Relaxed crystal structures

Ca5MgO6 (P-3m1), relaxed in r2SCAN:
{"group": "P-3m1", "cell": {"a": 3.322, "c": 16.295}, "sites": [["Mg", "1a", 0, 0, 0], ["O", "2d", "1/3", "2/3", 0.0712], ["Ca", "2d", "2/3", "1/3", 0.1567], ["O", "2c", 0, 0, 0.2425], ["Ca", "2d", "1/3", "2/3", 0.3283], ["O", "2d", "2/3", "1/3", 0.4142], ["Ca", "1b", 0, 0, 0.5]]}

CaWO4 (I41/a), relaxed in SCAN:
{"group": "I4_1/a", "origin": 2, "cell": {"a": 5.229, "c": 11.301}, "sites": [["Ca", "4b", 0, 0.25, 0.625], ["W", "4a", 0, 0.25, 0.125], ["O", "16f", 0.1527, 0.009, 0.2115]]}

CaSiO3 (C2/c), relaxed in SCAN:
{"group": "C2/c", "cell": {"a": 11.771, "b": 6.833, "c": 10.478, "beta": 111.26}, "sites": [["Ca", "8f", 0.0866, 0.2405, 0.4989], ["Ca", "4c", 0.25, 0.25, 0], ["Si", "8f", 0.1283, 0.4525, 0.2446], ["Si", "4e", 0, 0.8403, 0.25], ["O", "8f", 0.1272, 0.4043, 0.0954], ["O", "8f", 0.2295, 0.3988, 0.3878], ["O", "8f", 0.112, 0.6937, 0.2479], ["O", "8f", 0.0498, 0.9433, 0.3952], ["O", "4e", 0, 0.3576, 0.25]]}
